Relaxed structures: P4/nmm WO3(001) on Pm-3m SrMnO3(100)

1 cell of WO3(001) on 1 of SrMnO3(100), with [010] along [011]; the film is strained by +1.1% and +1.1% in the plane and +0.0% along its normal. The learned potential PET-MAD placed the film on the substrate, for up to three pairs of terminations. DFT then relaxed up to 6 Å on each side of the interface, with the rest of the substrate held and the rest of the film rigid, and the same atoms of each slab alone.

The interface (12 Mn, 72 O, 12 Sr and 12 W atoms), relaxed in r2SCAN+rVV10:
108
Lattice="5.358 0 0 0 5.358 0 0 0 60.48" pbc="T T F"
O 1.342 1.335 6.63
O 4.02 1.34 6.63
O 1.341 4.014 6.629
O 4.022 4.018 6.629
Mn 2.681 2.678 6.697
Mn 0.002 5.356 6.697
Sr 2.68 0.001 8.473
Sr 0.002 2.678 8.473
O 2.679 2.678 8.547
O 0.001 5.356 8.547
O 1.342 1.337 10.442
O 4.02 1.339 10.442
Mn 2.679 2.678 10.447
O 1.337 4.015 10.442
O 4.017 4.02 10.443
Mn 0.001 5.356 10.448
O 0 0 12.344
Sr 2.679 0 12.344
Sr 0 2.679 12.344
O 2.679 2.679 12.344
Mn 0 0 14.238
O 1.339 1.339 14.238
O 4.019 1.339 14.238
Mn 2.679 2.679 14.238
O 1.339 4.019 14.238
O 4.019 4.019 14.238
O 0 0 16.133
Sr 2.679 0 16.133
Sr 0 2.679 16.133
O 2.679 2.679 16.133
Mn 0 0 18.027
O 1.339 1.339 18.027
O 4.019 1.339 18.027
Mn 2.679 2.679 18.027
O 1.339 4.019 18.027
O 4.019 4.019 18.027
O 0 0 19.921
Sr 2.679 0 19.921
Sr 0 2.679 19.921
O 2.679 2.679 19.921
Mn 0 0 21.816
O 1.339 1.339 21.816
O 4.019 1.339 21.816
Mn 2.679 2.679 21.816
O 1.339 4.019 21.816
O 4.019 4.019 21.816
Sr 0 2.679 23.689
O 2.681 2.681 23.675
Sr 2.679 5.357 23.696
O 5.357 5.356 23.675
O 1.333 1.346 25.605
O 4.02 1.34 25.611
O 1.339 4.017 25.614
O 4.024 4.013 25.619
Mn 0.002 0.001 25.663
Mn 2.678 2.675 25.663
Sr 5.355 2.683 27.375
Sr 2.684 5.351 27.417
O 0.008 0.006 27.491
O 2.674 2.668 27.49
O 2.897 5.061 29.947
W 2.918 5.034 31.658
O 1.549 1.042 31.904
O 4.281 1.041 31.887
O 1.548 3.674 31.884
O 4.28 3.674 31.864
W 0.239 2.355 32.294
O 2.917 5.031 33.91
O 0.229 2.368 34.012
W 2.914 5.036 35.663
O 1.557 1 35.928
O 4.237 1.032 35.931
O 1.589 3.683 35.933
O 4.267 3.711 35.931
W 0.235 2.357 36.188
O 0.238 2.358 37.927
O 2.917 5.035 37.852
W 2.914 5.036 39.591
O 1.557 1 39.847
O 4.267 3.711 39.849
O 4.237 1.032 39.85
O 1.589 3.683 39.852
W 0.235 2.357 40.107
O 0.238 2.358 41.846
O 2.917 5.035 41.771
W 2.914 5.036 43.51
O 1.557 1 43.766
O 4.237 1.032 43.769
O 1.589 3.683 43.771
O 4.267 3.711 43.768
W 0.235 2.357 44.026
O 2.917 5.035 45.69
O 0.238 2.358 45.765
W 2.914 5.036 47.429
O 1.557 1 47.685
O 4.237 1.032 47.688
O 1.589 3.683 47.69
O 4.267 3.711 47.687
W 0.235 2.357 47.945
O 0.236 2.359 49.695
O 2.916 5.035 49.657
W 2.97 5.036 51.373
O 4.196 1.007 51.747
O 1.57 0.977 51.791
O 1.578 3.726 51.793
O 4.205 3.716 51.751
W 0.305 2.357 52.031
O 0.214 2.36 53.712

The strained slab of P4/nmm WO3(001) alone (36 O and 12 W atoms), relaxed in r2SCAN+rVV10:
48
Lattice="5.358 0 0 0 5.358 0 0 0 38.4" pbc="T T F"
O 2.889 5.013 7.333
W 2.986 5.014 9.016
O 1.518 1.007 9.307
O 4.252 1.033 9.254
O 4.251 3.635 9.254
O 1.519 3.66 9.306
W 0.291 2.335 9.676
O 2.924 5.012 11.312
O 0.236 2.335 11.4
W 2.925 5.014 13.055
O 1.567 0.977 13.322
O 4.247 1.01 13.325
O 1.599 3.661 13.326
O 4.278 3.688 13.324
W 0.246 2.334 13.582
O 2.927 5.013 15.246
O 0.248 2.335 15.321
W 2.925 5.013 16.985
O 1.567 0.977 17.241
O 4.247 1.01 17.244
O 1.599 3.661 17.245
O 4.278 3.688 17.243
W 0.246 2.334 17.501
O 0.248 2.335 19.24
O 2.927 5.013 19.165
W 2.925 5.013 20.904
O 1.567 0.977 21.16
O 4.247 1.01 21.163
O 1.599 3.661 21.164
O 4.278 3.688 21.162
W 0.246 2.334 21.42
O 2.927 5.013 23.084
O 0.248 2.335 23.159
W 2.925 5.013 24.823
O 1.567 0.977 25.079
O 4.247 1.01 25.082
O 1.599 3.661 25.083
O 4.278 3.688 25.081
W 0.246 2.334 25.338
O 0.247 2.336 27.089
O 2.927 5.012 27.051
W 2.98 5.014 28.767
O 4.206 0.984 29.141
O 4.215 3.693 29.145
O 1.58 0.955 29.185
O 1.589 3.703 29.187
W 0.316 2.334 29.424
O 0.225 2.337 31.106

The interface (12 Mn, 72 O, 12 Sr and 12 W atoms), relaxed in r2SCAN+rVV10:
108
Lattice="5.358 0 0 0 5.358 0 0 0 60.48" pbc="T T F"
O 2.679 2.677 6.911
O 0.002 5.356 6.911
Sr 2.681 0.001 7.046
Sr 0.004 2.681 7.046
O 1.341 1.337 8.82
O 4.02 1.339 8.819
Mn 2.68 2.678 8.784
O 1.339 4.015 8.82
O 4.018 4.019 8.82
Mn 0.001 5.357 8.784
Sr 2.678 0.001 10.73
O 5.357 0 10.711
O 2.679 2.679 10.711
Sr 5.357 2.68 10.729
Mn 0 0 12.614
O 1.339 1.339 12.614
O 4.019 1.339 12.614
Mn 2.679 2.679 12.614
O 1.339 4.019 12.614
O 4.019 4.019 12.614
O 0 0 14.509
Sr 2.679 0 14.509
Sr 0 2.679 14.509
O 2.679 2.679 14.509
Mn 0 0 16.403
O 1.339 1.339 16.403
O 4.019 1.339 16.403
Mn 2.679 2.679 16.403
O 1.339 4.019 16.403
O 4.019 4.019 16.403
O 0 0 18.297
Sr 2.679 0 18.297
Sr 0 2.679 18.297
O 2.679 2.679 18.297
Mn 0 0 20.192
O 1.339 1.339 20.192
O 4.019 1.339 20.192
Mn 2.679 2.679 20.192
O 1.339 4.019 20.192
O 4.019 4.019 20.192
O 0 0 22.086
Sr 2.679 0 22.086
Sr 0 2.679 22.086
O 2.679 2.679 22.086
Mn 0.002 0 23.94
O 1.341 1.338 23.96
O 4.022 1.339 23.966
Mn 2.68 2.679 23.973
O 1.339 4.019 23.962
O 4.021 4.021 23.967
O 0.012 0.002 25.84
Sr 2.683 0 25.929
Sr 0.004 2.679 25.929
O 2.675 2.678 25.859
Mn 0.005 0.001 27.619
O 1.33 1.327 27.742
O 4.036 1.326 27.729
Mn 2.684 2.68 27.727
O 1.331 4.032 27.739
O 4.037 4.032 27.726
O 2.712 2.683 29.652
W 2.74 2.687 31.372
O 1.366 1.324 31.59
O 4.09 1.325 31.566
O 1.366 4.046 31.589
O 4.091 4.045 31.565
W 0.059 0.008 31.953
O 2.736 2.686 33.567
O 0.047 0.006 33.674
W 2.737 2.687 35.326
O 1.411 1.333 35.587
O 4.089 1.361 35.585
O 1.379 4.008 35.583
O 4.058 4.041 35.586
W 0.057 0.007 35.843
O 2.738 2.686 37.507
O 0.059 0.008 37.582
W 2.736 2.686 39.246
O 1.411 1.333 39.506
O 4.089 1.361 39.504
O 1.379 4.008 39.502
O 4.058 4.041 39.505
W 0.057 0.007 39.762
O 2.738 2.686 41.426
O 0.059 0.008 41.501
W 2.736 2.686 43.165
O 1.411 1.333 43.425
O 4.089 1.361 43.423
O 1.379 4.008 43.42
O 4.058 4.041 43.424
W 0.057 0.007 43.681
O 2.738 2.686 45.345
O 0.059 0.008 45.42
W 2.736 2.686 47.084
O 1.411 1.333 47.344
O 4.089 1.361 47.342
O 1.379 4.008 47.34
O 4.058 4.041 47.343
W 0.057 0.007 47.599
O 2.738 2.685 49.312
O 0.058 0.009 49.35
W 2.792 2.687 51.028
O 1.4 1.376 51.448
O 4.027 1.366 51.406
O 1.392 3.985 51.446
O 4.018 4.015 51.402
W 0.127 0.007 51.685
O 0.036 0.01 53.367
